Relaxed point defects in Pt3ZnO6 (Cmmm)

Each is one defect in a periodic cell, named by the atoms that it adds and removes. Nearby atoms may have rearranged, and its site needn't be the most stable one. Unless it was free, the lattice is the bulk crystal's, which may come from another functional.

One interstitial Zn atom (O48Pt24Zn9, charge -1, atomic moments summing to 1 μB), loosely relaxed in r2SCAN:
81
Lattice="-7.112 0 6.3467 -7.112 0 -6.3467 0 -9.9368 0" pbc="T T T"
Pt -7.148 -0.02 -6.227
O -7.113 -6.486 -4.763
O -7.119 -3.528 -4.763
Pt -8.872 -7.484 -4.738
Pt -8.902 -2.579 -4.631
O -5.542 -1.274 -3.462
O -5.05 -3.848 -3.412
O -5.576 -8.69 -3.193
O -9.154 -6.269 -3.17
O -5.095 -6.297 -3.202
Zn -6.957 -4.902 -3.166
Pt -7.074 -0.025 -3.229
O -8.589 -8.699 -3.15
Pt -10.672 -5.033 -3.114
O -9.119 -3.807 -3.061
O -8.601 -1.259 -3.147
Zn -10.67 -0.067 -3.131
O -10.671 -8.487 -1.597
O -3.555 -8.342 -1.592
Pt -8.88 -7.465 -1.595
Pt -5.347 -7.454 -1.592
O -7.118 -6.424 -1.592
Zn -3.553 -3.437 -1.622
O -6.997 -3.237 -1.59
Pt -8.859 -2.487 -1.585
Pt -5.442 -1.859 -1.581
O -10.668 -1.537 -1.582
O -3.549 -0.913 -1.58
Pt -10.671 -5.037 -0.078
O -12.22 -3.802 -0.112
O -9.117 -3.81 -0.114
O -12.751 -8.697 -0.04
O -8.59 -8.696 -0.044
O -5.579 -8.685 0.009
O -1.533 -8.685 0.015
O -12.188 -6.275 -0.012
O -9.154 -6.275 -0.014
O -5.094 -6.286 0.018
O -2.02 -6.286 0.019
Zn -6.954 -4.895 -0.022
Zn -0.161 -4.894 -0.022
O -12.738 -1.254 -0.013
O -8.602 -1.258 -0.019
Zn -10.67 -0.069 -0.044
Zn -3.556 -9.819 0.123
Pt -7.079 -0.019 0.059
Pt -3.558 -5.084 0.204
O -5.053 -3.83 0.222
O -2.067 -3.823 0.213
O -5.547 -1.265 0.297
O -1.564 -1.267 0.315
O -10.672 -1.613 1.426
O -10.67 -8.49 1.51
Pt -12.447 -2.579 1.464
Pt -8.9 -2.582 1.46
Pt -12.469 -7.493 1.555
Pt -8.872 -7.491 1.553
Pt -5.355 -7.485 1.606
O -7.115 -6.486 1.583
O -7.115 -3.528 1.583
O -3.558 -8.479 1.652
Pt -5.335 -2.574 1.71
O -3.56 -1.606 1.755
Pt -10.669 -5.105 2.939
O -9.182 -3.84 2.944
O -8.681 -1.276 2.87
Zn -10.667 -9.833 3.049
O -8.646 -8.69 3.147
O -9.131 -6.297 3.145
Pt -7.152 -0.025 3.062
O -5.641 -8.698 3.193
O -5.077 -6.269 3.176
Zn -7.269 -4.9 3.181
O -5.626 -1.255 3.195
O -5.107 -3.799 3.283
Pt -8.875 -7.457 4.755
Pt -5.351 -7.468 4.752
O -7.109 -6.42 4.754
O -7.226 -3.227 4.757
Pt -5.367 -2.479 4.762
Pt -8.749 -1.82 4.768

One interstitial Pt atom (O48Pt25Zn8, charge +2), loosely relaxed in r2SCAN:
81
Lattice="-7.112 0 6.3467 -7.112 0 -6.3467 0 -9.9368 0" pbc="T T T"
O -7.098 -6.411 -4.788
O -7.096 -3.526 -4.798
Pt -8.856 -7.381 -4.741
Pt -8.855 -2.559 -4.742
O -8.603 -8.641 -3.184
O -5.668 -8.622 -3.22
O -9.172 -6.207 -3.164
O -5.089 -6.192 -3.235
Zn -7.153 -4.968 -3.209
O -9.172 -3.73 -3.168
O -5.087 -3.743 -3.24
O -8.602 -1.295 -3.181
O -5.67 -1.316 -3.214
Pt -7.13 0 -3.193
Zn -10.815 -9.935 -3.026
O -3.606 -8.337 -1.747
Pt -5.412 -7.34 -1.662
Pt -5.412 -2.597 -1.662
O -3.608 -1.606 -1.737
O -10.685 -8.443 -1.592
Pt -8.915 -7.438 -1.592
O -7.168 -6.398 -1.603
O -7.169 -3.539 -1.611
Pt -8.913 -2.497 -1.594
O -10.684 -1.492 -1.588
Pt -4.451 -0.002 -0.844
O -5.724 -8.588 -0.054
O -5.724 -1.349 -0.05
O -12.697 -8.661 -0.031
O -8.684 -8.661 -0.009
O -1.426 -8.62 0.018
O -12.181 -6.224 -0.038
O -9.183 -6.227 0
O -5.097 -6.198 -0.016
O -2.046 -6.21 -0.012
Pt -10.681 -4.967 -0.025
Zn -7.156 -4.967 0.006
Pt -3.569 -4.969 -0.032
O -12.181 -3.709 -0.044
O -9.185 -3.705 -0.005
O -5.097 -3.739 -0.022
O -2.043 -3.729 -0.019
O -12.695 -1.274 -0.029
O -8.685 -1.274 -0.006
O -1.424 -1.319 0.021
Pt -14.164 0 -0.023
Zn -10.703 0 -0.022
Pt -7.232 0 0.003
Zn -2.788 -0.002 0.794
Pt -12.46 -7.433 1.545
Pt -12.46 -2.501 1.546
O -10.687 -8.437 1.551
Pt -8.909 -7.442 1.578
Pt -5.349 -7.422 1.578
O -7.133 -6.452 1.571
O -7.134 -3.484 1.562
Pt -8.91 -2.491 1.58
Pt -5.35 -2.514 1.577
O -10.687 -1.496 1.56
O -3.535 -8.342 1.709
O -3.534 -1.597 1.715
Zn -10.56 -9.929 2.961
O -5.626 -8.668 3.147
Pt -10.671 -4.969 3.15
Pt -3.579 -4.969 3.148
O -5.089 -3.714 3.147
O -8.631 -8.671 3.16
O -9.163 -6.228 3.173
O -5.09 -6.222 3.152
Zn -7.141 -4.967 3.151
O -9.165 -3.708 3.167
O -8.63 -1.265 3.167
O -5.626 -1.267 3.15
Pt -7.128 0.001 3.15
Pt -5.344 -7.444 4.734
O -7.119 -6.451 4.747
O -7.117 -3.485 4.734
Pt -5.344 -2.49 4.733
Pt -8.878 -7.438 4.753
Pt -8.879 -2.5 4.752
Zn -7.107 -4.968 6.308

One interstitial Pt atom (O48Pt25Zn8, charge +1, atomic moments summing to 0.9 μB), loosely relaxed in r2SCAN:
81
Lattice="-7.112 0 6.3467 -7.112 0 -6.3467 0 -9.9368 0" pbc="T T T"
O -7.1 -6.414 -4.796
O -7.1 -3.52 -4.801
Pt -8.861 -7.379 -4.743
Pt -8.862 -2.554 -4.741
O -5.088 -6.187 -3.261
O -5.087 -3.75 -3.262
Pt -7.13 -9.935 -3.203
O -8.598 -8.636 -3.186
O -5.671 -8.622 -3.234
O -9.171 -6.206 -3.16
Zn -7.151 -4.97 -3.216
O -9.17 -3.731 -3.169
O -8.606 -1.291 -3.181
O -5.674 -1.319 -3.227
Zn -10.83 -9.936 -3.023
O -3.611 -8.314 -1.754
Pt -5.415 -7.33 -1.67
Pt -5.415 -2.605 -1.671
O -3.612 -1.624 -1.75
O -10.68 -8.445 -1.584
Pt -8.907 -7.439 -1.59
O -7.169 -6.389 -1.607
O -7.172 -3.544 -1.618
Pt -8.91 -2.496 -1.598
O -10.684 -1.493 -1.582
Pt -4.45 -0.001 -0.87
O -5.72 -8.587 -0.055
O -5.72 -1.349 -0.059
Pt -14.173 -9.935 -0.02
O -12.697 -8.672 -0.029
O -8.675 -8.658 -0.003
O -1.437 -8.622 0.011
O -12.178 -6.221 -0.035
O -9.176 -6.228 0.007
O -5.1 -6.2 -0.019
O -2.049 -6.207 -0.015
Pt -10.674 -4.969 -0.033
Zn -7.146 -4.969 0.007
Pt -3.575 -4.968 -0.031
O -12.178 -3.716 -0.04
O -9.179 -3.707 -0.011
O -5.101 -3.737 -0.028
O -2.047 -3.729 -0.013
O -12.698 -1.265 -0.022
O -8.676 -1.278 -0.009
O -1.436 -1.312 0.029
Zn -10.694 -0.001 -0.022
Pt -7.223 -0.001 0
Zn -2.812 -9.935 0.783
O -10.684 -8.437 1.55
Pt -12.46 -7.435 1.537
Pt -12.459 -2.501 1.539
Pt -8.902 -7.443 1.584
Pt -5.347 -7.422 1.585
O -7.128 -6.451 1.579
O -7.131 -3.49 1.566
Pt -8.903 -2.493 1.576
Pt -5.351 -2.517 1.581
O -10.683 -1.498 1.554
O -3.537 -8.342 1.716
O -3.541 -1.594 1.72
Zn -10.559 -9.935 2.962
Pt -10.668 -4.968 3.135
O -8.633 -8.672 3.165
O -5.628 -8.67 3.168
O -9.156 -6.22 3.171
O -5.086 -6.219 3.18
Zn -7.127 -4.965 3.159
Pt -3.579 -4.968 3.154
O -9.158 -3.711 3.163
O -5.091 -3.72 3.177
O -8.631 -1.269 3.171
O -5.631 -1.271 3.17
Pt -7.128 -0.002 3.164
Pt -5.343 -7.447 4.745
O -7.117 -3.486 4.748
Pt -5.346 -2.49 4.746
Pt -8.884 -7.431 4.75
O -7.114 -6.451 4.753
Pt -8.884 -2.504 4.755
Zn -7.11 -4.968 6.309

One interstitial O atom (O49Pt24Zn8, charge +2), loosely relaxed in r2SCAN:
81
Lattice="-7.112 0 6.3467 -7.112 0 -6.3467 0 -9.9368 0" pbc="T T T"
Pt -8.878 -7.454 -4.76
O -7.111 -6.44 -4.767
O -7.112 -3.432 -4.796
O -5.084 -3.684 -3.309
Pt -7.104 -9.91 -3.157
O -8.604 -8.644 -3.166
O -5.6 -8.648 -3.174
O -9.157 -6.207 -3.201
O -5.061 -6.222 -3.227
Zn -7.114 -4.94 -3.202
O -9.158 -3.675 -3.224
O -5.612 -1.251 -3.182
O -8.613 -1.227 -3.181
O -10.668 -8.415 -1.601
O -3.556 -8.435 -1.6
Pt -8.89 -7.415 -1.597
Pt -5.319 -7.423 -1.598
Pt -1.795 -7.422 -1.597
O -7.101 -6.414 -1.593
O -3.563 -4.396 -1.614
O -7.109 -3.482 -1.621
Pt -8.889 -2.46 -1.619
Pt -5.327 -2.486 -1.618
O -10.667 -1.464 -1.615
O -3.555 -1.477 -1.615
Pt -7.106 -9.908 -0.054
O -5.614 -1.25 -0.052
O -1.497 -1.251 -0.051
O -12.721 -1.225 -0.056
O -8.613 -1.226 -0.055
Zn -10.668 -9.91 -0.032
Zn -3.556 -9.927 -0.024
O -12.729 -8.641 -0.03
O -8.606 -8.642 -0.031
O -5.599 -8.649 -0.024
O -1.513 -8.65 -0.025
O -12.177 -6.206 0.01
O -9.158 -6.207 0.011
O -5.062 -6.223 0.036
O -2.049 -6.223 0.037
Zn -7.106 -4.938 -0.015
O -12.175 -3.672 -0.018
O -9.158 -3.673 -0.019
Pt -10.667 -4.94 0.054
O -5.085 -3.682 0.068
O -2.025 -3.684 0.065
Pt -3.555 -4.959 0.199
Pt -12.459 -2.43 1.538
Pt -8.876 -2.431 1.538
O -10.667 -1.439 1.548
O -10.667 -8.447 1.563
O -3.555 -8.448 1.583
Pt -8.879 -7.452 1.569
Pt -5.343 -7.452 1.587
Pt -12.453 -7.45 1.568
O -7.111 -6.44 1.579
O -7.111 -3.433 1.551
Pt -5.349 -2.428 1.571
Pt -1.766 -2.431 1.569
O -3.556 -1.438 1.569
Pt -10.667 -4.962 2.923
O -9.138 -3.685 3.04
O -9.162 -6.222 3.119
O -5.066 -6.206 3.147
Zn -7.109 -4.94 3.145
Pt -3.556 -4.942 3.076
O -5.064 -3.674 3.121
Zn -10.667 -9.931 3.152
Pt -7.119 -9.911 3.185
Zn -3.556 -9.911 3.162
O -8.624 -8.649 3.175
O -5.62 -8.644 3.18
O -8.611 -1.252 3.165
O -5.609 -1.226 3.168
Pt -5.336 -7.417 4.75
O -7.112 -3.481 4.726
Pt -8.894 -2.486 4.729
Pt -5.331 -2.46 4.727
O -7.123 -6.414 4.754
Pt -7.117 -9.908 6.288
Zn -7.115 -4.938 6.332

One interstitial O atom (O49Pt24Zn8, charge -2), loosely relaxed in r2SCAN:
81
Lattice="-7.112 0 6.3467 -7.112 0 -6.3467 0 -9.9368 0" pbc="T T T"
O -7.114 -6.429 -4.778
O -7.114 -3.508 -4.788
Pt -7.146 -9.934 -3.21
O -8.641 -8.671 -3.19
O -5.699 -8.588 -3.239
O -9.145 -6.242 -3.173
O -5.074 -6.213 -3.169
Pt -10.633 -4.968 -3.161
Zn -7.12 -4.968 -3.178
O -9.14 -3.698 -3.181
O -5.074 -3.724 -3.175
O -8.637 -1.267 -3.189
O -5.699 -1.347 -3.234
Zn -3.692 -9.931 -3.083
O -10.661 -8.487 -1.589
O -3.49 -8.246 -1.589
Pt -12.417 -7.45 -1.586
Pt -8.893 -7.461 -1.585
Pt -5.351 -7.418 -1.587
O -7.139 -6.439 -1.583
O -7.14 -3.498 -1.591
Pt -12.417 -2.487 -1.589
Pt -8.895 -2.475 -1.59
Pt -5.352 -2.517 -1.587
O -3.49 -1.691 -1.582
O -10.661 -1.449 -1.585
O -4.951 0 -1.588
Zn -3.68 -0.006 -0.101
O -12.727 -8.663 -0.004
O -8.638 -8.668 0.016
O -1.502 -8.656 -0.025
O -12.123 -6.227 -0.027
O -9.141 -6.238 0.007
O -5.074 -6.213 0.001
O -2.028 -6.208 0.007
Zn -14.167 -4.968 -0.018
Pt -10.633 -4.966 -0.023
Zn -7.121 -4.969 0.004
Pt -3.551 -4.969 -0.005
O -12.133 -3.716 -0.037
O -9.144 -3.694 -0.001
O -5.074 -3.724 -0.006
O -2.025 -3.732 -0.001
O -12.728 -1.276 -0.002
O -8.64 -1.265 0.017
O -1.503 -1.28 -0.02
Zn -10.68 0 0.033
Pt -7.146 0.001 0.029
O -5.697 -8.589 0.061
O -5.701 -1.347 0.064
O -10.681 -8.452 1.607
O -3.569 -8.452 1.563
Pt -1.781 -7.453 1.571
Pt -12.456 -7.421 1.572
Pt -8.895 -7.448 1.604
Pt -5.342 -7.419 1.604
O -7.114 -6.43 1.613
O -7.115 -3.506 1.604
Pt -12.458 -2.515 1.571
Pt -8.898 -2.486 1.601
Pt -5.343 -2.514 1.598
Pt -1.781 -2.486 1.569
O -10.682 -1.483 1.61
O -3.568 -1.486 1.566
Zn -3.568 0.001 3.136
O -8.615 -8.655 3.192
O -5.615 -8.661 3.174
O -9.137 -6.203 3.174
O -5.02 -6.219 3.211
Pt -10.664 -4.968 3.174
Zn -7.056 -4.969 3.189
O -9.14 -3.729 3.167
O -5.013 -3.709 3.199
O -8.614 -1.281 3.196
O -5.615 -1.274 3.177
Pt -7.119 0.001 3.181
Pt -8.843 -7.392 4.761
O -7.034 -6.41 4.768
O -7.034 -3.526 4.75
Pt -8.845 -2.544 4.758
Pt -7.118 -0.001 6.33

Zn in place of one O atom (O47Pt24Zn9, charge +2), loosely relaxed in r2SCAN:
80
Lattice="-7.112 0 6.3467 -7.112 0 -6.3467 0 -9.9368 0" pbc="T T T"
Pt -7.099 -9.728 -6.328
Pt -5.522 -7.403 -4.79
O -7.079 -3.429 -4.767
Pt -8.858 -2.467 -4.768
O -7.239 -6.386 -4.749
Pt -7.136 -9.927 -3.166
O -8.699 -8.709 -3.186
O -5.709 -8.598 -3.186
O -5.136 -6.165 -3.169
Zn -7.129 -4.959 -3.179
Pt -3.598 -4.964 -3.193
O -9.154 -3.745 -3.22
O -5.044 -3.645 -3.196
O -8.567 -1.32 -3.151
O -5.571 -1.198 -3.164
Zn -3.594 -9.932 -3.136
O -9.26 -6.27 -3.141
O -10.809 -8.45 -1.601
O -3.631 -8.44 -1.608
Pt -8.975 -7.501 -1.588
Pt -5.399 -7.408 -1.599
Pt -1.869 -7.443 -1.606
O -7.206 -6.476 -1.587
O -7.044 -3.546 -1.607
Pt -8.805 -2.598 -1.616
Pt -12.415 -2.415 -1.574
Pt -5.296 -2.449 -1.589
O -10.576 -1.517 -1.586
O -3.52 -1.458 -1.582
Zn -3.558 -9.915 0
Zn -11.848 -9.139 -0.035
O -8.652 -8.774 -0.013
O -5.641 -8.601 -0.009
O -1.581 -8.623 -0.004
O -9.272 -6.312 -0.004
O -12.333 -6.16 -0.007
O -5.115 -6.177 -0.008
O -2.128 -6.231 -0.006
Pt -10.719 -4.987 -0.003
Zn -7.13 -5.016 -0.002
Pt -3.58 -4.933 -0.002
Zn -0.047 -4.893 0
O -9.115 -3.823 0.002
O -2.039 -3.692 0.002
O -12.145 -3.63 0.005
O -5.04 -3.647 0.005
O -8.336 -1.49 0.01
O -5.509 -1.222 0.006
O -1.424 -1.231 -0.002
O -12.68 -1.128 0.015
Zn -9.979 -0.479 0.038
Pt -7.029 -0.01 -0.008
O -10.804 -8.473 1.556
O -3.632 -8.435 1.586
Pt -8.974 -7.506 1.57
Pt -5.4 -7.404 1.577
Pt -1.869 -7.439 1.591
O -7.209 -6.476 1.581
O -7.04 -3.548 1.612
Pt -8.802 -2.606 1.632
Pt -12.417 -2.421 1.592
Pt -5.294 -2.444 1.603
O -10.577 -1.53 1.628
O -3.519 -1.452 1.596
Zn -3.574 -9.93 3.14
O -9.264 -6.278 3.13
O -5.145 -6.151 3.149
Pt -7.134 -9.926 3.168
O -8.7 -8.714 3.167
O -5.715 -8.59 3.159
Zn -7.13 -4.955 3.177
Pt -3.596 -4.958 3.19
O -9.159 -3.748 3.232
O -5.039 -3.636 3.206
O -8.556 -1.325 3.167
O -5.564 -1.191 3.185
O -7.246 -6.376 4.738
Pt -5.526 -7.385 4.756
O -7.076 -3.429 4.767
Pt -8.857 -2.47 4.775

Zn in place of one O atom (O47Pt24Zn9, charge -2), loosely relaxed in r2SCAN:
80
Lattice="-7.112 0 6.3467 -7.112 0 -6.3467 0 -9.9368 0" pbc="T T T"
Pt -6.994 -9.684 -5.937
Pt -5.492 -7.639 -4.865
O -7.158 -6.481 -4.772
Pt -8.837 -2.478 -4.691
O -7.082 -3.479 -4.634
Pt -5.3 -2.483 -4.586
Zn -10.515 -9.911 -3.299
O -8.68 -8.697 -3.256
O -5.649 -8.686 -3.179
O -9.238 -6.24 -3.22
O -5.055 -6.188 -3.204
Zn -7.05 -5.008 -3.172
Zn -3.583 -9.933 -3.134
Pt -3.539 -4.976 -3.133
O -9.137 -3.726 -3.097
O -8.63 -1.281 -3.074
Pt -7.14 -0.004 -3.095
O -5.047 -3.729 -3.044
O -5.579 -1.209 -3.041
O -10.748 -8.56 -1.651
Pt -8.97 -7.491 -1.664
Pt -5.362 -7.42 -1.671
O -7.175 -6.465 -1.656
O -3.578 -8.431 -1.631
O -7.091 -3.476 -1.515
Pt -12.419 -2.529 -1.462
Pt -8.892 -2.524 -1.506
Pt -5.296 -2.46 -1.517
O -10.667 -1.491 -1.468
O -3.478 -1.479 -1.514
Zn -12.602 -9.871 -1.423
O -8.672 -8.725 -0.075
O -5.649 -8.655 -0.102
O -9.256 -6.3 -0.084
O -5.082 -6.155 -0.135
O -2.039 -6.206 -0.056
Zn -3.547 -9.897 -0.035
O -1.5 -8.623 -0.006
O -12.255 -6.353 -0.026
Zn -14.156 -5.01 0.007
Pt -10.738 -5.037 0.046
Zn -7.153 -4.971 -0.022
Pt -3.524 -4.93 -0.036
O -5.015 -3.676 0.017
O -5.562 -1.189 -0.009
Pt -7.119 0 -0.032
O -9.19 -3.776 0.071
O -1.98 -3.696 0.069
O -8.592 -1.315 0.089
O -1.302 -1.262 0.08
O -12.188 -3.712 0.204
Zn -10.41 -0.161 0.162
O -12.616 -1.091 0.356
Pt -5.394 -7.365 1.432
O -7.218 -6.462 1.448
O -10.767 -8.596 1.488
O -3.614 -8.392 1.481
Pt -8.989 -7.492 1.505
Pt -1.839 -7.413 1.528
O -7.046 -3.487 1.585
Pt -5.282 -2.429 1.573
O -3.493 -1.438 1.574
Pt -8.838 -2.554 1.671
O -10.601 -1.567 1.765
O -5.191 -5.968 2.798
Pt -7.133 -9.898 3.023
O -5.695 -8.531 2.992
O -8.687 -8.687 3.104
O -9.197 -6.27 3.098
Zn -6.999 -4.961 3.13
Pt -3.582 -4.913 3.067
O -4.988 -3.586 3.121
O -5.587 -1.205 3.141
O -9.095 -3.757 3.246
O -8.53 -1.313 3.214
Pt -5.394 -7.457 4.683
Pt -8.9 -7.44 4.703
O -7.137 -6.427 4.677
O -7.045 -3.538 4.813
Pt -8.791 -2.493 4.836

Zn in place of one O atom (O47Pt24Zn9, charge -4), loosely relaxed in r2SCAN:
80
Lattice="-7.112 0 6.3467 -7.112 0 -6.3467 0 -9.9368 0" pbc="T T T"
Pt -7.032 -9.551 -5.858
Pt -5.51 -7.562 -4.784
Pt -8.83 -2.441 -4.764
O -7.183 -6.416 -4.703
O -7.061 -3.388 -4.696
Pt -5.284 -2.373 -4.656
O -4.95 -6.178 -3.185
Zn -7.01 -4.928 -3.164
O -9.133 -3.708 -3.22
O -5.006 -3.7 -3.159
Zn -10.615 -0.052 -3.184
Pt -7.184 -9.882 -3.067
Zn -3.593 -9.887 -3.137
O -8.791 -8.705 -3.145
O -5.705 -8.598 -3.092
O -9.17 -6.214 -3.107
O -8.648 -1.258 -3.138
O -5.572 -1.132 -3.084
O -3.561 -8.478 -1.582
Pt -9.03 -7.482 -1.566
Pt -1.782 -7.444 -1.59
Pt -5.301 -7.34 -1.604
O -6.897 -6.16 -1.608
O -7.051 -3.394 -1.617
Pt -12.415 -2.667 -1.588
Pt -8.886 -2.534 -1.6
Pt -5.263 -2.423 -1.61
O -10.674 -1.659 -1.55
O -3.441 -1.452 -1.567
O -11.193 -9.088 -1.457
Pt -7.157 -9.911 -0.062
O -5.688 -8.608 -0.083
Zn -7.097 -4.959 -0.06
O -4.984 -3.678 -0.106
O -5.563 -1.148 -0.09
Zn -3.488 -9.91 -0.02
O -8.759 -8.744 0.007
O -12.294 -6.323 0.018
O -9.246 -6.264 0.002
O -4.956 -6.179 -0.018
O -2.009 -6.206 0.002
Zn -14.169 -4.988 0.006
Pt -3.466 -4.915 -0.034
O -9.192 -3.769 -0.014
O -1.934 -3.671 0.012
O -8.622 -1.31 -0.003
O -1.289 -1.218 0.028
O -1.581 -8.612 0.053
Pt -10.746 -5.011 0.057
O -12.189 -3.621 0.134
Zn -10.48 -0.107 0.152
O -12.497 -0.691 0.636
O -7.071 -3.495 1.432
Pt -5.303 -2.467 1.439
Pt -5.364 -7.414 1.515
O -7.162 -6.453 1.502
O -3.516 -1.451 1.515
O -10.773 -8.512 1.596
O -3.618 -8.443 1.577
Pt -8.969 -7.476 1.567
Pt -1.862 -7.404 1.636
Pt -8.844 -2.549 1.576
O -10.564 -1.527 1.728
O -5.082 -3.818 2.785
O -5.042 -6.186 2.999
Pt -3.547 -4.966 2.994
O -5.613 -1.341 3.043
Pt -7.128 -0.021 2.998
O -5.729 -8.602 3.052
Zn -6.908 -5.021 3.087
O -8.543 -1.335 3.134
O -8.652 -8.703 3.155
O -9.143 -6.252 3.152
Pt -10.594 -4.946 3.188
O -9.055 -3.736 3.172
O -7.144 -6.406 4.707
O -7.063 -3.615 4.727
Pt -5.534 -7.62 4.827
Pt -8.763 -2.487 4.765
Zn -5.685 -0.289 5.009

Zn in place of one O atom (O47Pt24Zn9, charge +1, atomic moments summing to 1 μB), loosely relaxed in r2SCAN:
80
Lattice="-7.112 0 6.3467 -7.112 0 -6.3467 0 -9.9368 0" pbc="T T T"
Pt -7.121 -9.76 -6.306
Pt -5.524 -7.431 -4.774
O -7.073 -3.435 -4.765
Pt -8.856 -2.477 -4.765
O -7.238 -6.399 -4.74
Pt -7.136 -9.928 -3.155
O -8.699 -8.711 -3.187
O -5.708 -8.598 -3.163
Zn -7.107 -4.972 -3.175
Pt -3.591 -4.954 -3.162
O -9.128 -3.751 -3.21
O -5.03 -3.633 -3.188
O -8.565 -1.322 -3.153
O -5.57 -1.198 -3.166
Zn -3.593 -9.924 -3.14
O -9.268 -6.272 -3.147
O -5.15 -6.122 -3.114
O -10.799 -8.475 -1.597
O -3.631 -8.434 -1.605
Pt -8.98 -7.505 -1.588
Pt -5.403 -7.401 -1.589
Pt -1.864 -7.444 -1.603
O -7.214 -6.473 -1.579
O -7.038 -3.539 -1.6
Pt -8.803 -2.597 -1.612
Pt -12.413 -2.415 -1.574
Pt -5.292 -2.444 -1.588
O -10.576 -1.519 -1.588
O -3.516 -1.456 -1.588
Zn -3.567 -9.903 -0.002
Zn -11.895 -9.125 -0.033
O -8.649 -8.771 -0.012
O -5.636 -8.62 -0.014
O -1.585 -8.632 0.002
O -9.285 -6.319 -0.004
O -12.333 -6.185 0
O -5.12 -6.166 -0.014
O -2.124 -6.234 -0.004
Pt -10.725 -4.995 0.008
Zn -7.136 -5.013 -0.003
Pt -3.574 -4.932 0.002
Zn -0.023 -4.919 -0.001
O -9.117 -3.824 0.002
O -2.028 -3.701 0.001
O -12.145 -3.635 0.003
O -5.028 -3.639 0.005
O -8.363 -1.473 0.012
O -5.512 -1.22 0.004
O -1.443 -1.246 -0.003
O -12.69 -1.143 0.02
Zn -10.005 -0.452 0.025
Pt -7.035 -0.014 -0.004
O -10.799 -8.497 1.563
O -3.638 -8.427 1.583
Pt -8.982 -7.509 1.572
Pt -5.408 -7.394 1.561
Pt -1.872 -7.44 1.593
O -7.221 -6.474 1.562
O -7.035 -3.538 1.605
Pt -8.801 -2.602 1.628
Pt -12.411 -2.426 1.592
Pt -5.29 -2.436 1.6
O -10.576 -1.53 1.621
O -3.515 -1.448 1.598
Zn -3.585 -9.917 3.14
O -5.713 -8.575 3.142
O -9.267 -6.28 3.137
O -5.168 -6.089 3.06
Pt -7.13 -9.921 3.162
O -8.696 -8.713 3.169
Zn -7.096 -4.97 3.169
Pt -3.592 -4.941 3.161
O -9.137 -3.756 3.219
O -5.024 -3.616 3.197
O -8.553 -1.325 3.168
O -5.562 -1.185 3.185
Pt -5.515 -7.396 4.75
O -7.24 -6.382 4.736
O -7.07 -3.432 4.765
Pt -8.855 -2.48 4.771

Zn in place of one O atom (O47Pt24Zn9, charge -1, atomic moments summing to 1 μB), loosely relaxed in r2SCAN:
80
Lattice="-7.112 0 6.3467 -7.112 0 -6.3467 0 -9.9368 0" pbc="T T T"
Pt -7.008 -9.697 -5.954
Pt -5.496 -7.642 -4.868
O -7.157 -6.477 -4.775
O -7.083 -3.475 -4.652
Pt -8.844 -2.479 -4.695
Pt -5.302 -2.482 -4.608
Zn -10.503 -9.893 -3.3
O -8.665 -8.688 -3.245
O -5.647 -8.697 -3.184
O -9.229 -6.24 -3.215
O -5.051 -6.203 -3.219
Zn -7.059 -5.004 -3.174
Pt -3.546 -4.981 -3.145
O -9.136 -3.721 -3.104
O -5.05 -3.727 -3.056
O -8.631 -1.282 -3.082
O -5.588 -1.235 -3.051
Pt -7.137 -0.012 -3.1
Zn -3.586 -0.001 -3.134
Pt -8.96 -7.484 -1.656
Pt -5.358 -7.429 -1.674
O -7.166 -6.465 -1.653
O -10.74 -8.54 -1.647
O -3.569 -8.438 -1.636
O -7.096 -3.481 -1.515
Pt -12.431 -2.502 -1.479
Pt -8.891 -2.522 -1.508
Pt -5.303 -2.47 -1.51
Pt -1.696 -2.488 -1.509
O -10.666 -1.476 -1.472
O -3.495 -1.481 -1.512
Zn -12.566 -9.827 -1.412
O -8.663 -8.721 -0.071
O -5.64 -8.665 -0.104
O -9.253 -6.294 -0.072
O -5.078 -6.165 -0.136
O -2.044 -6.214 -0.067
Zn -3.553 -9.9 -0.034
O -1.495 -8.62 -0.012
O -12.257 -6.344 -0.023
Zn -14.168 -5.007 0.002
Pt -10.736 -5.031 0.031
Zn -7.15 -4.973 -0.019
Pt -3.528 -4.935 -0.037
O -5.018 -3.675 0.042
O -5.569 -1.21 0.017
Pt -7.115 -0.006 -0.022
O -9.191 -3.769 0.071
O -1.99 -3.697 0.066
O -8.59 -1.319 0.096
O -1.334 -1.254 0.073
O -12.185 -3.701 0.162
Zn -10.397 -0.154 0.166
O -12.616 -1.087 0.34
Pt -5.387 -7.376 1.431
O -7.208 -6.466 1.449
O -10.761 -8.589 1.491
O -3.606 -8.394 1.481
Pt -8.978 -7.495 1.507
Pt -1.831 -7.416 1.529
O -7.056 -3.487 1.599
Pt -5.287 -2.435 1.599
O -3.501 -1.44 1.587
Pt -8.849 -2.553 1.677
O -10.607 -1.561 1.758
O -5.179 -5.982 2.8
Pt -7.129 -9.904 3.047
O -5.684 -8.539 2.998
O -8.676 -8.693 3.104
O -9.195 -6.269 3.096
Zn -7.003 -4.97 3.127
Pt -3.576 -4.92 3.069
O -4.999 -3.613 3.135
O -8.545 -1.309 3.221
O -5.582 -1.21 3.164
O -9.112 -3.75 3.26
Pt -8.891 -7.443 4.694
Pt -5.391 -7.44 4.683
O -7.135 -6.416 4.674
O -7.058 -3.516 4.809
